Relaxed structures from a DFT study of a Si vacancy near the interface of HfO2 on Si(001)

They can include metastable forms and reference structures, such as a clean host or a free molecule. Learned potentials proposed many of the starting structures, and made any amorphous part.

A periodic cell (H4Hf39O90Si103, charge -1, net moment 1 μB), relaxed in r2SCAN:
236
Lattice="10.8885 0 0 0 10.8885 0 -0.3885 -0.5417 31.6355" pbc="T T T"
O 1.345 9.346 0.152
O 1.202 4.145 0.273
Si 7.648 8.383 0.378
Si 0.171 10.472 0.392
Si 5.377 10.719 0.431
Si 2.415 3.066 0.536
Si 10.877 5.184 0.647
Si 7.458 3.177 0.732
Si 5.84 4.97 0.715
Si 2.408 8.217 0.684
Si 1.245 1.307 1.673
Si 9.339 9.472 1.691
Si 6.551 1.339 1.848
Si 9.315 4.022 1.926
Si 3.99 4.096 1.92
Si 6.708 6.791 1.89
Si 3.942 9.501 1.876
Si 1.153 6.743 1.963
Si 8.027 -0.021 3.109
Si 10.739 2.597 3.145
Si 2.562 0.011 3.176
Si 5.295 8.121 3.226
Si 10.642 8.147 3.2
Si 5.232 2.657 3.289
Si 2.602 5.434 3.263
Si 8.062 5.468 3.296
Si 9.366 1.299 4.542
Si 1.21 4.009 4.527
Si 1.169 9.517 4.523
Si 6.678 9.514 4.525
Si 3.886 1.312 4.632
Si 6.642 4.061 4.583
Si 3.926 6.795 4.619
Si 9.396 6.8 4.656
Si 5.302 -0.049 5.925
Si 10.705 -0.043 5.926
Si 8.023 2.685 5.916
Si 10.779 5.394 5.926
Si 2.532 8.155 5.919
Si 8.001 8.171 5.944
Si 2.534 2.689 5.962
Si 5.281 5.416 5.962
Si 1.161 1.324 7.294
Si 6.656 1.322 7.295
Si 9.399 4.049 7.273
Si 3.911 4.052 7.322
Si 1.216 6.767 7.315
Si 6.648 6.805 7.293
Si 3.919 9.484 7.275
Si 9.364 9.498 7.327
Si 2.535 -0.054 8.607
Si 8.052 5.447 8.598
Si 8.005 -0.032 8.693
Si 5.289 2.68 8.66
Si 10.727 2.697 8.677
Si 2.566 5.416 8.705
Si 5.267 8.135 8.665
Si 10.724 8.122 8.677
Si 6.703 4.099 9.933
Si 3.873 1.286 9.968
Si 9.367 1.345 10.045
Si 1.211 9.487 10.021
Si 6.613 9.496 10.049
Si 1.205 4.038 10.072
Si 3.945 6.771 10.06
Si 9.375 6.759 10.051
Si -0.124 -0.006 11.383
Si 5.222 -0.005 11.386
Si 2.606 2.651 11.404
Si 7.984 2.747 11.353
Si 5.339 5.363 11.361
Si 10.727 5.392 11.443
Si 2.58 8.146 11.403
Si 7.953 8.091 11.397
Si 6.28 1.718 12.611
Si 9.287 9.566 12.634
Si 4.281 3.729 12.69
Si 1.242 1.318 12.823
Si 9.34 4.045 12.822
Si 1.315 6.696 12.75
Si 6.633 6.693 12.818
Si 3.892 9.511 12.818
Si 7.783 0.233 13.803
Si 10.697 8.143 13.973
Si 2.856 5.199 14.088
Si 5.228 8.069 14.136
Si -0.115 2.713 14.176
Si 2.64 0.047 14.27
Si 7.911 5.279 14.264
Si 6.66 9.616 15.145
Si 9.201 1.337 15.298
Si 9.444 6.725 15.388
Si 1.154 9.443 15.414
Si 1.373 4.048 15.52
Si 4.128 1.429 15.586
Si 6.421 3.886 15.607
Si 3.956 6.668 15.628
Si 8.124 8.349 16.396
Si 10.324 10.6 16.528
Si 1.996 7.597 16.601
Si 0.348 5.848 16.669
Si 5.551 -0.016 16.782
Si 7.64 2.276 16.81
Si 2.974 2.948 16.939
Si 5.17 5.179 17.146
O 9.191 9.477 17.185
O 6.979 7.69 17.307
O 6.707 1.017 17.409
O 4.025 4.046 17.714
O 10.582 0.44 17.995
H 8.336 2.855 17.99
H 2.214 7.974 18.017
O 5.016 9.862 17.997
O 0.002 5.402 18.191
O 2.392 2.349 18.364
O 5.775 5.782 18.56
Hf 5.977 8.008 19.014
Hf 9.217 10.241 19.279
Hf 0.984 1.392 19.445
O 7.71 8.994 19.406
O 1.665 10.292 19.531
O 3.905 7.891 19.582
Hf 3.672 9.998 19.695
O 10.567 2.84 19.777
O 8.587 6.17 19.84
O 8.083 0.902 19.896
O 4.309 1.066 19.945
Hf 10.115 4.864 19.931
O 5.954 3.022 20.025
Hf 3.909 3.181 20.128
O 10.111 8.759 20.277
Hf 6.821 4.976 20.426
O 2.459 4.567 20.481
O 8.496 3.79 20.629
O 5.475 9.743 20.638
O 10.479 0.382 20.775
Hf 6.233 0.925 20.761
O 6.52 7.151 20.755
O 4.801 5.077 21.03
O 2.057 1.964 21.07
Hf 3.328 6.621 21.123
Hf 8.388 7.862 21.163
Hf 9.202 2.026 21.362
O 0.325 5.275 21.53
Hf 0.845 9.584 21.463
O 1.502 7.648 21.569
O 2.931 10.081 21.633
O 7.616 9.899 21.89
O 7.305 1.966 22.173
O 4.017 2.902 22.209
Hf 1.658 3.806 22.268
O 4.405 7.673 22.327
O 9.121 6.349 22.416
O 6.883 4.95 22.483
O 5.246 0.501 22.642
O -0.232 2.827 22.558
Hf 3.204 0.893 22.711
Hf 5.695 9.114 22.731
O 10.155 8.729 22.822
O 3.023 5.442 22.925
Hf 0.146 6.763 22.983
Hf 5 4.528 23.192
O 1.038 -0.268 23.276
O 7.405 7.969 23.256
O 9.202 0.781 23.403
O 2.033 2.253 23.678
Hf 8.612 9.761 23.708
Hf 7.817 6.013 24.006
Hf 0.2 1.48 24.079
Hf 6.784 1.497 24.076
O 0.854 5.045 24.051
O 1.625 7.734 24.336
O 5.969 3.25 24.384
O 6.661 10.366 24.429
O 3.299 -0.241 24.475
O 5.709 5.994 24.506
O 4.959 8.592 24.747
O 9.928 6.661 24.834
Hf 2.61 5.998 24.933
O 3.649 4.242 25.08
O 8.537 4.422 25.206
Hf 1.656 9.59 25.239
O 0.24 2.863 25.534
O 5.129 1.345 25.591
O 8.854 9.619 25.701
O 0.728 0.409 25.796
O 7.986 1.52 25.765
Hf 10.507 4.808 25.756
O 7.642 7.038 25.844
Hf 4.786 10.282 25.872
Hf 5.665 7.259 26.086
Hf 4.375 3.001 26.392
O 1.403 5.658 26.536
O 3.651 6.832 26.484
Hf 9.403 7.776 26.56
O 0.343 8.716 26.721
Hf 7.793 3.293 26.841
O 3.056 9.492 26.771
O 5.933 4.191 26.888
O 6.228 9.206 27.044
Hf 8.004 -0.127 27.302
O 2.503 2.698 27.338
Hf 0.476 1.831 27.352
O 9.769 3.385 27.354
O 9.89 5.997 27.506
O 4.494 0.331 27.933
O 9.818 0.498 27.86
O 7.1 1.71 28.022
Hf 2.319 6.664 28.104
O 6.105 6.738 28.109
O 8.893 8.899 28.212
O 1.433 0.222 28.547
O 7.821 4.335 28.737
O 3.667 5.293 28.679
Hf -0.071 9.722 28.676
O 4.728 2.958 28.764
Hf 3.122 9.93 28.78
Hf 5.85 4.894 28.874
Hf 10.083 4.628 29.014
O 1.643 8.459 28.985
O 0.526 2.976 29.09
O 6.939 -0.437 29.184
Hf 2.502 3.62 29.152
O 1.193 5.367 29.178
Hf 6.373 8.486 29.17
Hf 5.631 1.171 29.273
O 4.394 8.47 29.258
O 7.495 7.361 30.486
O 10.217 10.23 30.512
O 4.451 -0.008 30.661
O 2.779 2.426 30.734
O 5.369 4.865 30.795
H 7.282 2.292 30.89
O 9.775 5.111 30.915
H 2.672 6.997 31.165
O 6.104 9.027 31.585

A periodic cell (H4Hf39O90Si103, charge -1, net moment 1 μB), relaxed in r2SCAN:
236
Lattice="10.8885 0 0 0 10.8885 0 -0.3885 -0.5417 31.6355" pbc="T T T"
O 1.319 9.338 0.148
O 1.187 4.139 0.269
Si 7.632 8.374 0.377
Si 0.153 10.472 0.392
Si 5.353 10.704 0.421
Si 2.402 3.064 0.532
Si 10.865 5.182 0.646
Si 7.44 3.172 0.724
Si 5.824 4.965 0.714
Si 2.384 8.211 0.678
Si 1.23 1.305 1.667
Si 9.318 9.471 1.684
Si 6.526 1.332 1.831
Si 9.297 4.018 1.916
Si 3.972 4.094 1.916
Si 6.689 6.786 1.887
Si 3.919 9.493 1.869
Si 1.132 6.741 1.961
Si 8.002 -0.024 3.096
Si 10.72 2.594 3.133
Si 2.542 0.007 3.168
Si 5.274 8.116 3.217
Si 10.617 8.146 3.194
Si 5.211 2.649 3.279
Si 2.582 5.432 3.253
Si 8.043 5.463 3.288
Si 9.342 1.298 4.526
Si 1.191 4.007 4.513
Si 1.144 9.518 4.513
Si 6.655 9.512 4.513
Si 3.864 1.305 4.623
Si 6.62 4.057 4.571
Si 3.901 6.793 4.605
Si 9.371 6.798 4.648
Si 5.278 -0.058 5.914
Si 10.679 -0.04 5.913
Si 2.512 2.687 5.947
Si 8.004 2.685 5.9
Si 5.252 5.411 5.943
Si 10.762 5.393 5.907
Si 2.506 8.151 5.902
Si 7.972 8.169 5.934
Si 1.133 1.332 7.279
Si 6.632 1.323 7.272
Si 3.886 4.049 7.311
Si 9.383 4.051 7.25
Si 1.193 6.766 7.3
Si 6.606 6.804 7.273
Si 3.888 9.475 7.261
Si 9.34 9.498 7.31
Si 2.499 -0.061 8.58
Si 5.271 2.677 8.644
Si 8.031 5.457 8.555
Si 7.976 -0.03 8.667
Si 10.71 2.712 8.668
Si 2.537 5.411 8.691
Si 5.218 8.116 8.658
Si 10.703 8.123 8.657
Si 3.84 1.277 9.934
Si 6.708 4.099 9.896
Si 9.349 1.346 10.012
Si 9.347 6.756 10.014
Si 1.2 9.472 10.006
Si 6.574 9.493 10.006
Si 1.169 4.064 10.079
Si 3.894 6.753 10.072
Si 5.184 -0.026 11.348
Si 10.728 -0.018 11.343
Si 7.991 2.752 11.329
Si 5.343 5.35 11.326
Si 7.934 8.115 11.339
Si 2.578 2.647 11.372
Si 10.704 5.455 11.443
Si 2.49 8.093 11.426
Si 6.264 1.703 12.542
Si 4.423 3.552 12.553
Si 9.207 9.619 12.61
Si 1.195 1.32 12.77
Si 9.338 4.064 12.807
Si 1.218 6.713 12.85
Si 6.627 6.721 12.755
Si 3.861 9.472 12.777
Si 7.763 0.273 13.78
Si 10.579 8.172 13.897
Si 5.244 8.075 14.103
Si 2.523 -0.032 14.183
Si -0.074 2.744 14.163
Si 7.888 5.334 14.214
Si 3.834 4.522 14.599
Si 6.684 9.606 15.124
Si 9.169 1.407 15.287
Si 9.444 6.724 15.375
Si 1.049 9.421 15.355
Si 1.552 4.021 15.484
Si 6.25 4.079 15.557
Si 4.043 6.675 15.64
Si 3.828 1.171 15.754
Si 8.13 8.342 16.417
Si 10.291 -0.242 16.519
Si 2.01 7.58 16.468
Si 0.419 5.818 16.581
Si 7.463 2.339 16.676
Si 5.529 -0.091 16.766
Si 2.975 2.977 17.027
O 9.174 9.51 17.186
O 6.588 1.073 17.319
Si 5.195 5.273 17.255
O 6.989 7.706 17.346
H 8.069 3.045 17.842
O 4.072 4.066 17.775
H 2.294 7.964 17.878
O 10.605 0.455 17.99
O 5.048 9.834 18.026
O 0.047 5.357 18.102
O 2.482 2.36 18.474
O 5.822 5.809 18.672
Hf 6.01 8.015 19.073
Hf 9.248 10.247 19.284
O 7.749 8.997 19.436
Hf 1.011 1.384 19.468
O 1.688 10.286 19.538
O 3.92 7.884 19.603
Hf 3.69 9.986 19.724
O 10.6 2.84 19.765
O 8.1 0.91 19.875
Hf 10.16 4.87 19.88
O 8.642 6.184 19.851
O 4.346 1.05 19.982
O 5.985 3.023 20.06
Hf 3.946 3.171 20.158
O 10.156 8.764 20.268
O 2.491 4.561 20.502
Hf 6.862 4.982 20.477
O 8.543 3.801 20.614
O 5.502 9.722 20.653
O 10.498 0.387 20.782
Hf 6.266 0.908 20.784
O 6.573 7.162 20.819
O 2.069 1.947 21.103
O 4.833 5.077 21.076
Hf 3.349 6.61 21.145
Hf 8.446 7.873 21.187
Hf 9.227 2.038 21.358
O 0.335 5.268 21.509
Hf 0.865 9.573 21.476
O 1.52 7.639 21.582
O 2.948 10.074 21.651
O 7.642 9.911 21.904
O 7.338 1.965 22.182
O 4.037 2.893 22.237
Hf 1.671 3.801 22.278
O 4.421 7.67 22.346
O 9.136 6.336 22.435
O 6.916 4.923 22.521
O -0.215 2.823 22.563
O 5.272 0.49 22.66
Hf 3.227 0.89 22.729
Hf 5.728 9.095 22.748
O 10.157 8.712 22.804
O 3.034 5.436 22.942
Hf 0.16 6.746 22.987
Hf 5.017 4.522 23.22
O 1.039 -0.285 23.292
O 7.442 7.976 23.286
O 9.219 0.783 23.421
O 2.05 2.247 23.693
Hf 8.634 9.765 23.727
Hf 7.84 6.013 24.028
Hf 0.216 1.474 24.09
Hf 6.809 1.492 24.088
O 0.862 5.037 24.053
O 1.633 7.729 24.344
O 5.988 3.241 24.409
O 6.692 10.363 24.445
O 3.308 -0.244 24.487
O 5.729 5.997 24.517
O 9.945 6.659 24.845
O 4.981 8.595 24.755
Hf 2.621 5.998 24.946
O 3.668 4.244 25.093
O 8.553 4.42 25.222
Hf 1.667 9.584 25.254
O 0.252 2.86 25.542
O 5.144 1.337 25.6
O 8.877 9.616 25.716
O 0.741 0.405 25.807
O 8.003 1.515 25.78
Hf 10.523 4.804 25.768
O 7.659 7.034 25.866
Hf 4.793 10.279 25.887
Hf 5.681 7.259 26.097
Hf 4.393 2.996 26.401
O 1.418 5.657 26.546
O 3.664 6.839 26.487
Hf 9.421 7.771 26.575
O 0.361 8.71 26.734
O 3.066 9.493 26.783
Hf 7.807 3.288 26.853
O 5.947 4.187 26.899
O 6.239 9.203 27.056
Hf 8.016 -0.134 27.315
O 2.518 2.695 27.342
Hf 0.488 1.828 27.362
O 9.784 3.383 27.363
O 9.907 5.993 27.516
O 4.506 0.328 27.941
O 9.828 0.498 27.868
O 7.108 1.704 28.032
Hf 2.342 6.673 28.116
O 6.118 6.733 28.115
O 8.908 8.898 28.222
O 1.444 0.224 28.557
O 7.834 4.329 28.746
O 3.684 5.292 28.673
Hf -0.061 9.722 28.688
O 4.74 2.953 28.771
Hf 3.132 9.935 28.8
Hf 5.865 4.891 28.881
Hf 10.103 4.627 29.022
O 1.65 8.464 29.001
O 0.543 2.979 29.095
O 6.943 -0.444 29.198
Hf 2.519 3.622 29.153
O 1.212 5.371 29.185
O 4.383 8.441 29.243
Hf 6.365 8.481 29.177
Hf 5.643 1.168 29.283
O 7.486 7.351 30.487
O 10.207 10.243 30.512
O 4.425 -0.036 30.643
O 2.78 2.426 30.736
O 5.356 4.866 30.795
H 7.261 2.293 30.879
O 9.772 5.12 30.913
H 2.649 6.988 31.161
O 6.082 9.012 31.574

A periodic cell (H4Hf39O90Si103), relaxed in r2SCAN:
236
Lattice="10.8885 0 0 0 10.8885 0 -0.3885 -0.5417 31.6355" pbc="T T T"
O 1.314 9.354 0.166
O 1.175 4.156 0.289
Si 7.621 8.398 0.393
Si 0.147 10.488 0.404
Si 5.348 10.728 0.433
Si 2.393 3.086 0.556
Si 7.424 3.188 0.75
Si 5.81 4.988 0.727
Si 10.85 5.199 0.653
Si 2.377 8.227 0.702
Si 1.217 1.323 1.692
Si 9.31 9.491 1.71
Si 6.516 1.348 1.862
Si 9.284 4.04 1.934
Si 6.676 6.808 1.907
Si 3.912 9.516 1.887
Si 3.958 4.119 1.952
Si 1.118 6.757 1.981
Si 7.993 -0.009 3.135
Si 2.533 0.023 3.192
Si 10.703 2.615 3.162
Si 5.26 8.137 3.244
Si 10.61 8.16 3.222
Si 5.205 2.669 3.31
Si 2.553 5.451 3.299
Si 8.03 5.481 3.311
Si 1.143 9.527 4.545
Si 3.848 1.33 4.649
Si 9.335 1.317 4.569
Si 1.147 4.029 4.568
Si 6.623 4.069 4.609
Si 3.892 6.812 4.643
Si 6.638 9.529 4.555
Si 9.358 6.813 4.679
Si 10.684 -0.026 5.945
Si 5.263 -0.022 5.953
Si 2.499 2.713 5.977
Si 8.002 2.7 5.964
Si 5.247 5.416 5.975
Si 10.703 5.403 5.989
Si 2.499 8.166 5.954
Si 7.958 8.172 5.968
Si 1.138 1.353 7.315
Si 6.61 1.357 7.332
Si 3.876 4.063 7.348
Si 1.183 6.762 7.346
Si 6.609 6.788 7.317
Si 3.886 9.51 7.307
Si 9.329 9.512 7.325
Si 9.33 4.061 7.389
Si 2.517 -0.003 8.639
Si 7.974 -0.01 8.684
Si 5.23 2.704 8.722
Si 10.756 2.721 8.745
Si 2.547 5.417 8.748
Si 7.895 5.418 8.735
Si 5.24 8.131 8.661
Si 10.676 8.124 8.67
Si 9.316 1.389 10.031
Si 9.344 6.737 10.042
Si 1.148 9.541 9.975
Si 6.609 9.47 10.01
Si 3.86 1.316 10.059
Si 3.899 6.813 10.084
Si 1.303 4.009 10.197
Si 6.442 4.135 10.171
Si 10.704 0.01 11.341
Si 2.512 8.218 11.334
Si 5.226 -0.079 11.351
Si 7.952 2.788 11.359
Si 10.735 5.398 11.418
Si 7.943 8.087 11.366
Si 2.728 2.631 11.666
Si 5.003 5.472 11.697
Si 6.523 1.422 12.585
Si 9.334 9.494 12.594
Si 1.28 6.775 12.683
Si 1.171 1.291 12.793
Si 9.343 4.067 12.788
Si 6.594 6.772 12.81
Si 3.86 9.494 12.783
Si 7.978 0.095 13.824
Si 2.962 5.439 13.786
Si 4.983 2.641 13.895
Si 10.68 8.111 13.96
Si -0.105 2.748 14.133
Si 5.237 8.145 14.144
Si 2.488 -0.071 14.194
Si 7.937 5.362 14.172
Si 6.711 9.616 15.154
Si 9.24 1.378 15.306
Si 1.49 4.134 15.274
Si 6.392 3.989 15.389
Si 9.45 6.717 15.393
Si 1.083 9.4 15.431
Si 3.926 1.269 15.512
Si 3.946 6.737 15.565
Si 8.128 8.331 16.42
Si 10.303 -0.272 16.547
Si 0.395 5.81 16.593
Si 1.989 7.589 16.595
Si 5.549 -0.018 16.723
Si 7.557 2.341 16.667
Si 2.905 2.961 16.815
Si 5.12 5.188 17.048
O 9.172 9.488 17.188
O 6.589 1.142 17.302
O 6.98 7.649 17.304
O 4.013 4.003 17.539
H 8.139 3.07 17.828
O 4.996 9.897 17.939
O 10.572 0.427 18.013
H 2.235 7.953 18.01
O 0.046 5.274 18.084
O 2.269 2.325 18.179
O 5.743 5.729 18.469
Hf 5.973 8.003 18.997
Hf 9.219 10.241 19.297
Hf 1.001 1.398 19.423
O 7.707 8.99 19.381
O 1.674 10.296 19.517
O 3.913 7.898 19.553
Hf 3.681 10.013 19.684
O 8.078 0.918 19.847
O 10.573 2.829 19.761
O 8.622 6.164 19.799
O 4.324 1.083 19.884
Hf 10.142 4.857 19.875
O 5.979 3.021 20.016
Hf 3.944 3.193 20.186
O 10.111 8.751 20.288
Hf 6.843 4.961 20.403
O 2.481 4.58 20.453
O 8.523 3.796 20.602
O 5.49 9.745 20.604
Hf 6.245 0.925 20.742
O 6.53 7.111 20.69
O 10.484 0.384 20.766
O 2.093 1.994 21.028
O 4.82 5.07 21.017
Hf 3.345 6.631 21.116
Hf 8.383 7.854 21.142
Hf 9.217 2.03 21.346
O 0.326 5.287 21.488
Hf 0.858 9.593 21.459
O 1.526 7.656 21.556
O 2.952 10.09 21.615
O 7.639 9.908 21.859
O 7.32 1.959 22.154
O 4.052 2.896 22.213
Hf 1.651 3.828 22.249
O 4.439 7.681 22.302
O 9.135 6.372 22.4
O -0.228 2.839 22.538
O 6.907 4.962 22.459
O 5.248 0.497 22.618
Hf 3.2 0.887 22.725
Hf 5.702 9.141 22.734
O 10.197 8.753 22.84
O 3.037 5.446 22.908
Hf 0.159 6.775 22.969
O 1.078 -0.226 23.242
Hf 5.027 4.543 23.196
O 7.409 7.978 23.216
O 9.218 0.786 23.393
O 2.036 2.282 23.65
Hf 8.627 9.768 23.695
O 0.86 5.056 24.027
Hf 7.836 6.025 23.996
Hf 0.21 1.496 24.071
Hf 6.802 1.507 24.069
O 1.644 7.743 24.325
O 6.007 3.266 24.366
O 6.675 10.373 24.405
O 3.309 -0.23 24.474
O 5.729 6.007 24.494
O 4.97 8.608 24.738
O 9.938 6.671 24.819
Hf 2.62 6.002 24.926
O 3.67 4.248 25.074
O 8.544 4.436 25.199
Hf 1.663 9.591 25.249
O 0.256 2.877 25.527
O 5.136 1.362 25.578
Hf 10.515 4.818 25.75
O 8.863 9.631 25.689
O 0.733 0.418 25.779
O 7.995 1.527 25.757
O 7.654 7.063 25.821
Hf 4.793 10.296 25.877
Hf 5.678 7.273 26.081
Hf 4.374 3.007 26.403
O 1.412 5.669 26.524
O 3.662 6.842 26.47
Hf 9.417 7.788 26.553
O 0.356 8.725 26.714
Hf 7.797 3.302 26.837
O 3.062 9.506 26.768
O 5.934 4.194 26.89
O 6.234 9.215 27.034
Hf 8.015 -0.122 27.3
Hf 0.482 1.84 27.35
O 2.509 2.706 27.342
O 9.776 3.396 27.344
O 9.896 6.005 27.495
O 4.501 0.341 27.929
O 9.826 0.506 27.855
O 7.104 1.713 28.014
Hf 2.332 6.677 28.099
O 6.12 6.744 28.101
O 8.904 8.908 28.203
O 1.438 0.232 28.544
O 7.825 4.339 28.732
O 3.675 5.301 28.669
Hf -0.067 9.733 28.689
O 4.734 2.963 28.772
Hf 3.129 9.943 28.79
Hf 5.854 4.9 28.879
Hf 10.088 4.639 29.01
O 1.647 8.472 28.985
O 0.529 2.988 29.086
O 6.942 -0.435 29.181
Hf 2.504 3.633 29.159
O 1.2 5.38 29.168
O 4.39 8.464 29.238
Hf 6.37 8.489 29.171
Hf 5.642 1.176 29.273
O 7.477 7.374 30.502
O 10.209 10.248 30.516
O 4.432 -0.01 30.648
O 2.768 2.456 30.756
O 5.358 4.874 30.801
H 7.243 2.304 30.904
O 9.77 5.124 30.908
H 2.641 7.002 31.184
O 6.078 9.038 31.592

A periodic cell (H4Hf39O90Si103), relaxed in r2SCAN:
236
Lattice="10.8885 0 0 0 10.8885 0 -0.3885 -0.5417 31.6355" pbc="T T T"
O 1.355 9.359 0.164
O 1.211 4.161 0.29
Si 7.655 8.398 0.392
Si 0.177 10.481 0.401
Si 5.389 10.735 0.445
Si 2.421 3.081 0.557
Si 5.848 4.979 0.725
Si 10.879 5.196 0.653
Si 2.414 8.228 0.699
Si 7.464 3.184 0.753
Si 1.246 1.32 1.687
Si 9.347 9.485 1.71
Si 6.555 1.35 1.875
Si 9.32 4.037 1.94
Si 3.997 4.113 1.944
Si 6.71 6.804 1.901
Si 3.949 9.515 1.888
Si 1.153 6.757 1.977
Si 8.035 -0.01 3.134
Si 2.566 0.024 3.189
Si 10.743 2.613 3.161
Si 5.298 8.134 3.239
Si 10.647 8.161 3.223
Si 5.238 2.671 3.316
Si 2.602 5.453 3.285
Si 8.066 5.483 3.308
Si 1.208 4.025 4.55
Si 1.177 9.533 4.545
Si 6.68 9.523 4.546
Si 9.375 1.315 4.565
Si 6.657 4.077 4.606
Si 3.929 6.817 4.641
Si 3.882 1.324 4.652
Si 9.398 6.811 4.676
Si 5.306 -0.032 5.942
Si 8.043 2.705 5.948
Si 10.717 -0.023 5.951
Si 2.531 2.703 5.984
Si 5.282 5.423 5.975
Si 10.777 5.407 5.955
Si 2.54 8.181 5.952
Si 7.998 8.175 5.966
Si 1.167 1.342 7.336
Si 6.652 1.352 7.306
Si 3.915 4.059 7.338
Si 9.421 4.058 7.331
Si 1.224 6.778 7.335
Si 6.649 6.798 7.315
Si 3.927 9.517 7.314
Si 9.363 9.515 7.332
Si 8.031 5.432 8.643
Si 2.563 0.002 8.664
Si 7.999 -0.003 8.688
Si 5.287 2.697 8.691
Si 2.575 5.416 8.723
Si 5.265 8.132 8.677
Si 10.724 8.142 8.676
Si 10.765 2.717 8.757
Si 6.662 4.098 10.008
Si 9.381 6.761 10.036
Si 1.215 9.514 10.007
Si 6.623 9.505 10.022
Si 3.898 1.351 10.066
Si 9.343 1.357 10.069
Si 3.942 6.766 10.077
Si 1.3 4.037 10.166
Si 5.194 -0.071 11.396
Si -0.106 0.028 11.365
Si 7.941 2.744 11.425
Si 5.346 5.425 11.436
Si 10.731 5.396 11.425
Si 2.543 8.134 11.378
Si 7.984 8.136 11.355
Si 2.751 2.729 11.621
Si 9.389 9.508 12.596
Si 6.484 1.364 12.685
Si 1.251 6.738 12.742
Si 1.225 1.355 12.82
Si 9.336 4.074 12.799
Si 6.659 6.804 12.786
Si 3.842 9.463 12.8
Si 4.329 4.062 13.086
Si 7.966 0.04 13.832
Si 10.669 8.107 13.983
Si 5.201 8.089 14.144
Si 2.502 -0.052 14.203
Si -0.149 2.743 14.162
Si 2.694 5.417 14.154
Si 7.93 5.379 14.179
Si 6.154 4.046 15.101
Si 6.672 9.576 15.153
Si 9.156 1.4 15.296
Si 4.007 1.253 15.396
Si 9.435 6.723 15.421
Si 1.038 9.446 15.426
Si 1.314 4.077 15.506
Si 3.858 6.808 15.688
Si 7.33 2.395 16.44
Si 8.102 8.331 16.426
Si 10.245 -0.231 16.542
Si 5.476 -0.034 16.699
Si 0.334 5.853 16.714
Si 1.905 7.677 16.691
Si 2.942 2.898 16.806
Si 5.073 5.199 17.026
O 6.501 1.182 17.219
O 9.137 9.506 17.186
O 6.972 7.635 17.321
H 7.809 3.32 17.514
O 4 3.991 17.523
O 10.558 0.434 18.012
O 5.004 9.88 17.958
H 2.062 8.088 18.104
O 2.369 2.223 18.19
O -0.008 5.406 18.226
O 5.753 5.679 18.441
Hf 5.955 7.999 19.001
Hf 9.213 10.225 19.297
Hf 0.997 1.39 19.419
O 7.696 8.979 19.395
O 3.892 7.871 19.548
O 1.655 10.285 19.53
Hf 3.662 9.991 19.684
O 8.069 0.898 19.841
O 10.579 2.834 19.757
O 8.579 6.142 19.828
O 4.32 1.045 19.927
O 5.964 2.989 20.024
Hf 10.114 4.85 19.958
Hf 3.936 3.155 20.184
O 10.092 8.734 20.301
Hf 6.816 4.936 20.386
O 2.469 4.543 20.455
O 8.495 3.763 20.614
O 5.469 9.706 20.61
O 6.498 7.096 20.688
O 10.475 0.373 20.76
Hf 6.243 0.877 20.755
O 2.08 1.964 21.036
O 4.804 5.048 21.009
Hf 3.327 6.607 21.112
Hf 8.358 7.827 21.139
Hf 9.206 2.004 21.348
O 0.345 5.275 21.534
Hf 0.846 9.577 21.462
O 1.514 7.643 21.562
O 2.942 10.061 21.62
O 7.601 9.912 21.873
O 7.312 1.93 22.156
O 4.032 2.88 22.22
Hf 1.659 3.802 22.261
O 4.419 7.654 22.303
O 6.895 4.956 22.45
O 9.137 6.353 22.401
O -0.234 2.818 22.537
O 5.237 0.471 22.63
Hf 3.191 0.864 22.722
Hf 5.679 9.114 22.739
O 3.034 5.425 22.912
O 10.188 8.742 22.854
Hf 0.159 6.766 22.987
O 1.073 -0.245 23.247
Hf 5.024 4.525 23.191
O 7.397 7.959 23.208
O 9.213 0.762 23.389
O 2.029 2.254 23.66
Hf 8.611 9.749 23.695
O 0.862 5.038 24.046
Hf 7.828 6.005 23.992
Hf 0.2 1.476 24.073
Hf 6.789 1.488 24.069
O 1.643 7.724 24.334
O 6.015 3.254 24.357
O 6.657 10.354 24.43
O 3.304 -0.253 24.475
O 5.721 5.988 24.495
O 4.957 8.582 24.74
O 9.933 6.654 24.825
Hf 2.62 5.978 24.931
O 3.667 4.224 25.079
O 8.541 4.421 25.195
Hf 1.66 9.576 25.247
O 0.245 2.856 25.529
O 5.124 1.352 25.573
O 8.859 9.616 25.688
O 0.729 0.399 25.783
O 7.992 1.514 25.751
Hf 10.51 4.801 25.753
O 7.646 7.047 25.817
Hf 4.799 10.28 25.87
Hf 5.67 7.251 26.084
Hf 4.364 2.987 26.414
O 1.408 5.646 26.529
O 3.657 6.817 26.481
Hf 9.408 7.771 26.553
O 0.349 8.706 26.718
Hf 7.789 3.289 26.829
O 3.064 9.48 26.766
O 5.928 4.183 26.885
O 6.23 9.197 27.035
Hf 8.011 -0.131 27.292
O 2.497 2.692 27.348
O 9.768 3.379 27.345
Hf 0.474 1.824 27.351
O 9.889 5.99 27.498
O 4.496 0.33 27.924
O 9.822 0.487 27.857
O 7.102 1.705 28.007
Hf 2.315 6.651 28.098
O 6.113 6.733 28.107
O 8.895 8.891 28.204
O 1.435 0.213 28.542
O 7.821 4.329 28.73
O 3.664 5.287 28.685
Hf -0.07 9.715 28.683
O 4.728 2.952 28.765
Hf 3.127 9.921 28.772
Hf 5.847 4.887 28.874
Hf 10.072 4.62 29.012
O 1.651 8.451 28.981
O 0.517 2.968 29.092
O 6.946 -0.44 29.172
Hf 2.491 3.617 29.164
O 1.187 5.36 29.173
Hf 6.389 8.482 29.168
Hf 5.638 1.164 29.267
O 4.414 8.484 29.27
O 7.503 7.373 30.501
O 10.221 10.227 30.517
O 4.474 0.012 30.674
O 2.78 2.438 30.752
O 5.38 4.86 30.8
H 7.286 2.29 30.913
O 9.779 5.109 30.915
H 2.676 7 31.183
O 6.119 9.045 31.606
